Relaxed structures: Ge/In0.375Ga0.625P on Hg0.1875Zn0.8125Se(110)

Each layer is strained to the substrate's lattice, and an alloy is one quasirandom cell.

Bulk In0.375Ga0.625P, strained in its (110) plane (In0.375Ga0.625P), relaxed in r2SCAN+rVV10:
{"group": "Pm", "cell": {"a": 8.123, "b": 7.813, "c": 11.488, "beta": 90.0}, "sites": [["Ga", "1a", 0.504, 0, 0.5045], ["Ga", "1a", 0.5046, 0, 0.9944], ["Ga", "1a", 0.9949, 0, 0.9957], ["Ga", "1b", 0.5052, 0.5, 0.9934], ["Ga", "2c", 0.2543, 0.2458, 0.7544], ["Ga", "2c", 0.7454, 0.2455, 0.2434], ["Ga", "2c", 0.7465, 0.2457, 0.7534], ["In", "1a", 0.9955, 0, 0.5031], ["In", "1b", 0.5043, 0.5, 0.502], ["In", "1b", 0.9942, 0.5, 0.503], ["In", "1b", 0.9964, 0.5, 0.9935], ["In", "2c", 0.2541, 0.2449, 0.2435], ["P", "1a", 0.2502, 0, 0.8806], ["P", "1a", 0.2637, 0, 0.3869], ["P", "1a", 0.7361, 0, 0.3707], ["P", "1a", 0.7497, 0, 0.8762], ["P", "1b", 0.2488, 0.5, 0.3763], ["P", "1b", 0.2639, 0.5, 0.8715], ["P", "1b", 0.7372, 0.5, 0.8671], ["P", "1b", 0.7493, 0.5, 0.3602], ["P", "2c", 0.5023, 0.2374, 0.634], ["P", "2c", 0.5116, 0.2499, 0.1141], ["P", "2c", 0.9881, 0.2368, 0.1238], ["P", "2c", 0.9987, 0.2499, 0.644]]}

A superlattice of the two layers (20 Ga, 64 Ge, 12 In and 32 P atoms), relaxed in r2SCAN:
128
Lattice="8.1232 0 0 0 11.488 0 0 0 31.5016" pbc="T T T"
Ge 6.09 4.36 0.885
Ge 2.038 10.116 0.912
Ge 4.079 0.042 0.976
Ge 8.102 0.038 0.965
Ge 2.025 4.452 1.021
Ge 4.079 5.835 0.966
Ge 8.1 5.842 1
Ge 6.082 10.089 0.953
Ge -0.001 1.569 2.915
Ge 4.059 1.58 2.92
Ge 6.094 3.001 2.938
Ge 4.069 7.316 2.939
Ge 2.028 8.733 2.947
Ge 2.026 3.008 2.99
Ge 8.112 7.314 2.968
Ge 6.091 8.736 2.988
Ge 0.002 0.116 4.91
Ge 4.058 0.118 4.915
Ge 6.093 4.427 4.944
Ge 0.001 5.849 4.94
Ge 4.059 5.847 4.918
Ge 2.03 10.176 4.939
Ge 2.029 4.426 4.982
Ge 6.09 10.19 4.958
Ge 0.001 1.558 6.905
Ge 4.06 1.556 6.918
Ge 6.091 2.977 6.936
Ge 4.063 7.306 6.9
Ge 8.121 7.31 6.915
Ge 2.032 8.729 6.933
Ge 6.091 8.732 6.938
Ge 2.031 2.977 6.954
Ge 4.063 0.109 8.911
Ge 8.122 0.108 8.889
Ge 2.032 4.439 8.923
Ge 6.092 4.433 8.927
Ge 4.063 5.858 8.884
Ge 8.122 5.856 8.892
Ge 2.031 10.174 8.931
Ge 6.093 10.174 8.932
Ge 0.003 1.567 10.864
Ge 4.061 1.573 10.892
Ge 2.03 2.991 10.905
Ge 6.095 2.989 10.932
Ge -0.001 7.295 10.875
Ge 4.065 7.305 10.866
Ge 2.03 8.72 10.927
Ge 6.096 8.722 10.922
Ge 0.003 0.126 12.842
Ge 4.062 5.864 12.842
Ge 4.061 0.126 12.875
Ge 2.04 4.441 12.893
Ge 6.087 4.442 12.941
Ge 0.003 5.867 12.864
Ge 2.034 10.196 12.915
Ge 6.091 10.208 12.896
Ge 0.006 1.527 14.836
Ge 2.053 2.904 14.823
Ge 4.072 7.278 14.826
Ge 8.116 7.313 14.834
Ge 6.075 8.703 14.846
Ge 4.062 1.444 14.94
Ge 6.077 2.899 14.899
Ge 2.052 8.699 14.887
P 2.03 4.164 16.789
In 8.096 5.672 16.846
In 4.087 5.672 16.876
P 2.135 9.937 16.919
P 5.997 9.914 16.878
Ga 4.085 11.366 16.87
In 8.112 11.378 16.866
P 6.091 4.07 16.96
In 2.066 2.658 18.822
P 8.121 7.279 18.822
Ga 6.065 8.533 18.841
P 4.158 1.184 18.869
Ga 6.055 2.658 18.895
P 4.076 7.164 18.946
Ga 2.068 8.542 18.875
P 8.026 1.303 18.975
P 2.14 4.33 20.725
P 5.979 4.149 20.785
Ga 4.093 5.68 20.795
In 8.085 5.667 20.78
P 6.092 9.942 20.772
P 2.033 9.998 20.787
Ga 4.1 11.3 20.804
Ga 8.083 11.317 20.809
P 4.154 1.202 22.738
P 8.026 1.308 22.652
In 2.062 2.691 22.658
Ga 6.056 2.683 22.696
P 4.079 7.162 22.654
P 8.115 7.276 22.741
Ga 2.066 8.547 22.698
Ga 6.065 8.533 22.692
P 6.087 4.026 24.672
P 2.021 4.203 24.665
In 4.094 5.65 24.709
In 8.078 5.663 24.701
P 5.989 9.849 24.67
P 2.142 9.899 24.671
Ga 4.101 11.296 24.681
In 8.096 11.303 24.709
P 4.157 1.189 26.634
Ga 6.053 2.678 26.642
Ga 2.066 8.555 26.647
In 2.066 2.677 26.661
P 8.114 7.287 26.659
Ga 6.064 8.542 26.651
P 8.024 1.308 26.774
P 4.079 7.174 26.761
P 5.984 4.149 28.528
P 2.138 4.33 28.565
Ga 4.093 5.671 28.613
In 8.086 5.653 28.603
P 6.092 9.928 28.575
P 2.03 9.986 28.559
Ga 4.1 11.295 28.583
Ga 8.08 11.309 28.621
P 4.15 1.289 30.47
P 8.026 1.316 30.48
Ga 6.068 2.761 30.479
P 4.073 7.158 30.498
Ga 2.05 8.57 30.498
Ga 6.076 8.561 30.532
In 2.043 2.765 30.552
P 8.118 7.238 30.598
